Relaxed structures: F-43m CuBr(110) on I-42d CuGaS2(101)

4 cells of CuBr(110) on 3 of CuGaS2(101), with [1-11] along [1-3-1]; the film is strained by +4.3% and +0.1% in the plane and −2.9% along its normal. The learned potential PET-MAD placed the film on the substrate, for up to three pairs of terminations. DFT then relaxed up to 6 Å on each side of the interface, with the rest of the substrate held and the rest of the film rigid, and the same atoms of each slab alone.

The interface (48 Br, 78 Cu, 30 Ga and 60 S atoms), relaxed in r2SCAN+rVV10:
216
Lattice="7.9583 5.8653 0 -7.9583 5.8653 0 0 0 60.48" pbc="T T F"
S -1.647 1.563 7.375
S -4.299 7.428 7.375
S 1.006 7.428 7.375
Cu -0.073 0.267 7.929
Cu -2.726 6.132 7.929
Cu 2.58 6.132 7.929
Cu -0.305 2.854 8.581
Cu -2.958 8.719 8.581
Cu 2.348 8.719 8.581
S -6.537 4.95 8.881
S -1.231 4.95 8.881
S 4.074 4.95 8.881
Ga -5.22 6.821 9.332
Ga 0.085 6.821 9.332
Ga 5.391 6.821 9.332
S 1.361 2.685 10.038
S -1.292 8.55 10.038
S 4.013 8.55 10.038
Ga -2.66 4.486 10.627
Ga 2.645 4.486 10.627
Ga -0.008 10.351 10.627
S -3.987 6.245 11.212
S 1.318 6.245 11.212
S 6.624 6.245 11.212
Cu 0.001 2.138 11.789
Cu -2.652 8.004 11.789
Cu 2.654 8.004 11.789
S -1.324 3.899 12.388
S 3.982 3.899 12.388
S 1.329 9.764 12.388
Cu -5.306 5.665 12.98
Cu 0 5.665 12.98
Cu 5.306 5.665 12.98
S 1.326 1.565 13.569
S -1.326 7.43 13.569
S 3.979 7.43 13.569
Ga -2.653 3.332 14.163
Ga 2.653 3.332 14.163
Ga 0 9.197 14.163
S -3.982 5.098 14.754
S 1.324 5.098 14.754
S 6.629 5.098 14.754
Ga 0 0.999 15.346
Ga -2.653 6.865 15.346
Ga 2.653 6.865 15.346
S -1.326 2.767 15.939
S -3.979 8.632 15.939
S 1.326 8.632 15.939
Cu -5.306 4.532 16.529
Cu 0 4.532 16.529
Cu 5.306 4.532 16.529
S -6.629 6.298 17.12
S -1.324 6.298 17.12
S 3.982 6.298 17.12
Cu -2.653 2.199 17.712
Cu 2.653 2.199 17.712
Cu 0 8.065 17.712
S -3.979 3.964 18.301
S 1.326 3.964 18.301
S -1.326 9.83 18.301
Ga -2.653 5.732 18.895
Ga 2.653 5.732 18.895
Ga 0 11.597 18.895
S -1.329 1.633 19.486
S -3.982 7.498 19.486
S 1.324 7.498 19.486
Ga 0 3.399 20.078
Ga -2.653 9.264 20.078
Ga 2.653 9.264 20.078
S -6.632 5.166 20.671
S -1.326 5.166 20.671
S 3.979 5.166 20.671
Cu -5.306 6.931 21.261
Cu 0 6.932 21.261
Cu 5.306 6.931 21.261
S 1.329 2.832 21.852
S -1.324 8.698 21.852
S 3.982 8.698 21.852
Cu -2.653 4.599 22.444
Cu 2.653 4.599 22.444
Cu 0 10.464 22.444
S -3.979 6.364 23.033
S 1.326 6.364 23.033
S 6.632 6.364 23.033
Ga 0 2.266 23.627
Ga -2.653 8.131 23.627
Ga 2.653 8.131 23.627
S -1.329 4.032 24.218
S 3.977 4.032 24.218
S 1.324 9.898 24.218
Ga -5.31 5.805 24.8
Ga 0.008 5.786 24.823
Ga 5.304 5.799 24.81
S 1.329 1.715 25.393
S -1.325 7.556 25.401
S 3.976 7.568 25.402
Cu -2.645 3.461 25.996
Cu 2.676 3.459 25.992
Cu -0.02 9.333 25.975
S -3.964 5.243 26.558
S 1.325 5.187 26.602
S 6.654 5.254 26.569
Cu -0.044 1.194 27.146
Cu 2.616 6.983 27.14
Cu -2.618 6.979 27.206
S -3.915 8.789 27.733
S 1.308 8.761 27.735
S -1.378 2.919 27.822
Ga -5.366 4.702 28.272
Ga 0.055 4.599 28.435
Ga 5.391 4.669 28.389
S -1.21 6.437 28.928
S 3.968 6.41 28.881
S -6.597 6.52 28.861
Ga -2.786 2.365 29.549
Ga 2.733 2.37 29.503
Ga -0.001 8.303 29.558
S -4.191 4.091 30.126
Cu -2.85 5.816 30.228
S -1.325 10.008 30.203
S 1.299 3.956 30.292
Cu 2.434 5.843 30.331
Cu -0.025 0.019 30.504
Br -3.669 7.797 31.336
Br 1.243 7.623 31.485
Br -1.89 1.678 31.575
Cu -4.783 5.322 31.909
Br -6.731 6.646 32.444
Cu 1.099 3.273 32.531
Br 3.099 4.543 33.434
Br -0.783 4.647 33.41
Br -0.963 9.967 33.827
Br -4.589 4.017 33.937
Cu -2.266 3.347 34.668
Cu -3.147 9.324 34.705
Cu 1.113 9.397 34.929
Cu 3.373 5.688 35.518
Cu -0.928 5.773 35.55
Cu -0.209 11.501 35.494
Br 1.188 1.675 35.625
Cu -5.444 5.598 35.557
Br 1.227 7.121 35.749
Br 5.357 7.147 35.741
Br -2.953 7.169 35.722
Cu -2.771 2.962 37.592
Cu 1.208 2.962 37.592
Br -4.761 4.385 37.593
Br -0.781 4.385 37.593
Br 3.198 4.385 37.593
Cu -2.771 8.828 37.592
Cu 1.208 8.828 37.592
Br -0.781 10.25 37.593
Br 1.208 1.452 39.522
Cu -4.761 5.895 39.522
Cu -0.782 5.895 39.522
Cu 3.198 5.895 39.522
Cu 7.177 5.895 39.522
Br -2.771 7.318 39.522
Br 1.208 7.318 39.522
Br 5.187 7.318 39.522
Cu -2.771 2.962 41.452
Cu 1.208 2.962 41.452
Br -4.761 4.385 41.452
Br -0.781 4.385 41.452
Br 3.198 4.385 41.452
Cu -2.771 8.828 41.452
Cu 1.208 8.828 41.452
Br -0.781 10.25 41.452
Br 1.208 1.452 43.381
Cu -4.761 5.895 43.381
Cu -0.782 5.895 43.381
Cu 3.198 5.895 43.381
Cu 7.177 5.895 43.381
Br -2.771 7.318 43.381
Br 1.208 7.318 43.381
Br 5.187 7.318 43.381
Cu -2.771 2.962 45.311
Cu 1.208 2.962 45.311
Br -4.761 4.385 45.311
Br -0.781 4.385 45.311
Br 3.198 4.385 45.311
Cu -2.771 8.828 45.311
Cu 1.208 8.828 45.311
Br -0.781 10.25 45.311
Br 1.208 1.452 47.241
Cu -4.761 5.895 47.24
Cu -0.782 5.895 47.24
Cu 3.198 5.895 47.24
Cu 7.177 5.895 47.24
Br -2.771 7.318 47.241
Br 1.208 7.318 47.241
Br 5.187 7.318 47.241
Br -4.752 4.244 49.041
Br -0.773 4.244 49.041
Br 3.206 4.244 49.041
Br -0.773 10.109 49.041
Cu -2.763 2.848 49.404
Cu 1.216 2.848 49.404
Cu -2.763 8.714 49.404
Cu 1.216 8.714 49.404
Br 1.241 1.146 51.092
Br -2.738 7.011 51.092
Br 1.241 7.011 51.092
Br 5.22 7.011 51.092
Cu -4.721 5.444 51.161
Cu -0.741 5.444 51.161
Cu 3.238 5.444 51.161
Cu 7.217 5.444 51.161
Cu -2.753 3.478 51.921
Cu 1.226 3.478 51.921
Cu -2.753 9.344 51.921
Cu 1.226 9.344 51.921
Br -4.742 4.096 53.114
Br -0.763 4.096 53.114
Br 3.216 4.096 53.114
Br -0.763 9.961 53.114

The strained slab of F-43m CuBr(110) alone (48 Br and 48 Cu atoms), relaxed in r2SCAN+rVV10:
96
Lattice="7.9583 5.8653 0 -7.9583 5.8653 0 0 0 34.56" pbc="T T F"
Br 1.3 1.145 6.609
Br -2.677 7.012 6.612
Br 1.301 7.007 6.615
Br 5.274 7.009 6.609
Cu -4.647 6.228 7.703
Cu -0.664 6.215 7.7
Cu 3.315 6.227 7.711
Cu 7.292 6.226 7.705
Cu 0.68 2.427 8.512
Cu -3.308 8.297 8.512
Cu 0.674 8.293 8.507
Cu 4.66 8.292 8.516
Br -5.085 4.035 8.633
Br -1.109 4.033 8.637
Br 2.867 4.038 8.641
Br -1.109 9.9 8.631
Cu -4.713 5.772 10.253
Cu -0.734 5.774 10.255
Cu 3.251 5.777 10.258
Cu 7.225 5.765 10.256
Br 1.202 1.3 10.627
Br -2.776 7.167 10.626
Br 1.202 7.168 10.626
Br 5.186 7.165 10.63
Cu -2.779 2.951 12.43
Cu 1.2 2.951 12.43
Br -4.769 4.374 12.43
Br -0.79 4.374 12.43
Br 3.19 4.374 12.43
Cu -2.779 8.817 12.43
Cu 1.2 8.817 12.43
Br -0.79 10.239 12.43
Br 1.2 1.442 14.359
Cu -4.769 5.884 14.359
Cu -0.79 5.884 14.359
Cu 3.189 5.884 14.359
Cu 7.169 5.884 14.359
Br -2.779 7.307 14.359
Br 1.2 7.307 14.359
Br 5.179 7.307 14.359
Cu -2.779 2.951 16.289
Cu 1.2 2.951 16.289
Br -4.769 4.374 16.289
Br -0.79 4.374 16.289
Br 3.19 4.374 16.289
Cu -2.779 8.817 16.289
Cu 1.2 8.817 16.289
Br -0.79 10.239 16.289
Br 1.2 1.442 18.218
Cu -4.769 5.884 18.218
Cu -0.79 5.884 18.218
Cu 3.189 5.884 18.218
Cu 7.169 5.884 18.218
Br -2.779 7.307 18.218
Br 1.2 7.307 18.218
Br 5.179 7.307 18.218
Cu -2.779 2.951 20.148
Cu 1.2 2.951 20.148
Br -4.769 4.374 20.148
Br -0.79 4.374 20.148
Br 3.19 4.374 20.148
Cu -2.779 8.817 20.148
Cu 1.2 8.817 20.148
Br -0.79 10.239 20.148
Br 1.2 1.442 22.078
Cu -4.769 5.884 22.077
Cu -0.79 5.884 22.077
Cu 3.189 5.884 22.077
Cu 7.169 5.884 22.077
Br -2.779 7.307 22.078
Br 1.2 7.307 22.078
Br 5.179 7.307 22.078
Br -4.76 4.233 23.878
Br -0.781 4.233 23.878
Br 3.198 4.233 23.878
Br -0.781 10.098 23.878
Cu -2.771 2.838 24.241
Cu 1.208 2.838 24.241
Cu -2.771 8.703 24.241
Cu 1.208 8.703 24.241
Br 1.233 1.135 25.928
Br -2.746 7 25.928
Br 1.233 7 25.928
Br 5.212 7 25.928
Cu -4.729 5.433 25.998
Cu -0.749 5.433 25.998
Cu 3.23 5.433 25.998
Cu 7.209 5.433 25.998
Cu -2.761 3.468 26.759
Cu 1.218 3.468 26.759
Cu -2.761 9.333 26.759
Cu 1.218 9.333 26.759
Br -4.75 4.085 27.951
Br -0.771 4.085 27.951
Br 3.208 4.085 27.951
Br -0.771 9.95 27.951

The interface (48 Br, 78 Cu, 30 Ga and 60 S atoms), relaxed in r2SCAN+rVV10:
216
Lattice="7.9583 5.8653 0 -7.9583 5.8653 0 0 0 60.48" pbc="T T F"
S -6.631 5.031 7.489
S -1.326 5.031 7.489
S 3.98 5.031 7.489
S 1.266 2.735 8.476
S -1.387 8.601 8.476
S 3.919 8.601 8.476
Ga -5.686 6.636 8.615
Ga -0.381 6.636 8.615
Ga 4.925 6.636 8.615
Ga -2.661 4.394 9.169
Ga 2.645 4.394 9.169
Ga -0.008 10.259 9.169
S -3.904 6.236 9.898
S 1.401 6.236 9.898
S 6.707 6.236 9.898
Cu 0.099 2.175 10.358
Cu -2.554 8.04 10.358
Cu 2.752 8.04 10.358
S -1.339 3.873 10.999
S 3.967 3.873 10.999
S 1.314 9.738 10.999
Cu -5.339 5.646 11.58
Cu -0.033 5.646 11.58
Cu 5.272 5.646 11.58
S 1.327 1.569 12.192
S -1.326 7.435 12.192
S 3.98 7.435 12.192
Ga -2.653 3.332 12.781
Ga 2.653 3.332 12.781
Ga 0 9.197 12.781
S -3.982 5.098 13.373
S 1.324 5.098 13.373
S 6.629 5.098 13.373
Ga 0 0.999 13.964
Ga -2.653 6.865 13.964
Ga 2.653 6.865 13.964
S -1.326 2.767 14.558
S -3.979 8.632 14.558
S 1.326 8.632 14.558
Cu -5.306 4.532 15.147
Cu 0 4.532 15.147
Cu 5.306 4.532 15.147
S -6.629 6.298 15.739
S -1.324 6.298 15.739
S 3.982 6.298 15.739
Cu -2.653 2.199 16.33
Cu 2.653 2.199 16.33
Cu 0 8.065 16.33
S -3.979 3.964 16.919
S 1.326 3.964 16.919
S -1.326 9.83 16.919
Ga -2.653 5.732 17.513
Ga 2.653 5.732 17.513
Ga 0 11.597 17.513
S -1.329 1.633 18.105
S -3.982 7.498 18.105
S 1.324 7.498 18.105
Ga 0 3.399 18.696
Ga -2.653 9.264 18.696
Ga 2.653 9.264 18.696
S -6.632 5.166 19.29
S -1.326 5.166 19.29
S 3.979 5.166 19.29
Cu -5.306 6.931 19.879
Cu 0 6.932 19.879
Cu 5.306 6.931 19.879
S 1.329 2.832 20.47
S -1.324 8.698 20.47
S 3.982 8.698 20.47
Cu -2.653 4.599 21.062
Cu 2.653 4.599 21.062
Cu 0 10.464 21.062
S -3.979 6.364 21.651
S 1.326 6.364 21.651
S 6.632 6.364 21.651
Ga 0 2.266 22.245
Ga -2.653 8.131 22.245
Ga 2.653 8.131 22.245
S -1.329 4.032 22.836
S 3.977 4.032 22.836
S 1.324 9.898 22.836
Ga -5.306 5.798 23.428
Ga 0 5.798 23.428
Ga 5.306 5.799 23.428
S 1.326 1.701 24.022
S -1.326 7.566 24.022
S 3.979 7.566 24.022
Cu -2.653 3.466 24.611
Cu 2.653 3.466 24.611
Cu 0 9.331 24.611
S -3.994 5.214 25.213
S 6.643 5.238 25.198
S 1.347 5.251 25.175
Cu 0.017 1.131 25.803
Cu -2.638 6.961 25.79
Cu 2.684 6.997 25.819
S -1.312 2.906 26.349
S -3.949 8.747 26.337
S 1.31 8.735 26.383
Ga 0.004 4.667 26.926
Ga -5.332 4.641 26.987
Ga 5.321 4.63 26.963
S -6.624 6.436 27.579
S -1.365 6.388 27.591
S 4.061 6.456 27.565
Ga 2.724 2.311 28.145
Ga -2.537 2.338 28.198
Ga -0.012 8.164 28.164
S 1.438 4.16 28.606
S -1.275 10.009 28.745
S -4.003 4.05 28.767
Cu 2.44 6.172 29.031
Cu -0.277 0.308 29.116
Cu -2.7 5.912 29.331
S -4.083 7.614 29.97
Cu 2.588 8.737 30.005
S -1.4 1.996 30.095
S 0.896 7.379 30.148
Cu 0.07 3.582 30.25
Cu -2.819 9.357 30.196
Cu -0.67 6.142 31.232
Cu 2.682 6.581 31.513
Cu 7.144 6.321 31.619
Cu -5.216 6.701 31.586
Br 1.156 10.806 31.649
Br 4.847 5.216 31.838
Br -2.697 5.087 31.863
Br 1.189 4.61 32.138
Cu -2.889 9.242 33.403
Br -0.883 7.888 33.458
Br 3.106 7.942 33.544
Cu -2.715 3.359 33.568
Cu 1.05 9.319 33.634
Br -0.849 1.834 33.722
Br -4.831 7.778 33.753
Cu 1.106 3.181 34.209
Cu -0.939 6.459 35.416
Br 5.028 4.819 35.524
Cu 3.167 6.395 35.466
Br -2.792 4.846 35.556
Cu -4.786 6.199 35.632
Br 1.118 10.747 35.587
Br 1.097 5.052 35.707
Cu 7.004 6.182 35.659
Br -0.88 1.936 37.49
Cu -2.87 3.358 37.49
Cu 1.109 3.358 37.49
Br -4.859 7.801 37.49
Br -0.88 7.801 37.49
Br 3.099 7.801 37.49
Cu -2.87 9.224 37.49
Cu 1.109 9.224 37.49
Br -2.87 4.869 39.42
Br 1.109 4.869 39.42
Br 5.089 4.869 39.42
Cu -4.859 6.291 39.42
Cu -0.88 6.291 39.42
Cu 3.099 6.291 39.42
Cu 7.078 6.291 39.42
Br 1.109 10.734 39.42
Br -0.88 1.936 41.349
Cu -2.87 3.358 41.349
Cu 1.109 3.358 41.349
Br -4.859 7.801 41.349
Br -0.88 7.801 41.349
Br 3.099 7.801 41.349
Cu -2.87 9.224 41.349
Cu 1.109 9.224 41.349
Br -2.87 4.869 43.279
Br 1.109 4.869 43.279
Br 5.089 4.869 43.279
Cu -4.859 6.291 43.279
Cu -0.88 6.291 43.279
Cu 3.099 6.291 43.279
Cu 7.078 6.291 43.279
Br 1.109 10.734 43.279
Br -0.88 1.936 45.209
Cu -2.87 3.358 45.208
Cu 1.109 3.358 45.208
Br -4.859 7.801 45.209
Br -0.88 7.801 45.209
Br 3.099 7.801 45.209
Cu -2.87 9.224 45.208
Cu 1.109 9.224 45.208
Br -2.87 4.869 47.138
Br 1.109 4.869 47.138
Br 5.089 4.869 47.138
Cu -4.859 6.291 47.138
Cu -0.88 6.291 47.138
Cu 3.099 6.291 47.138
Cu 7.078 6.291 47.138
Br 1.109 10.734 47.138
Br -0.872 2.077 48.939
Br -4.851 7.943 48.939
Br -0.872 7.943 48.939
Br 3.108 7.943 48.939
Cu -2.862 3.472 49.301
Cu 1.117 3.472 49.301
Cu -2.862 9.338 49.301
Cu 1.117 9.338 49.301
Br -6.816 5.175 50.989
Br -2.837 5.175 50.989
Br 1.142 5.175 50.989
Br 5.122 5.175 50.989
Cu -0.84 0.877 51.059
Cu -4.819 6.742 51.059
Cu -0.84 6.742 51.059
Cu 3.139 6.742 51.059
Cu -2.852 2.842 51.819
Cu 1.127 2.842 51.819
Cu -2.852 8.708 51.819
Cu 1.127 8.708 51.819
Br -0.862 2.225 53.012
Br -4.841 8.091 53.012
Br -0.862 8.091 53.012
Br 3.117 8.091 53.012
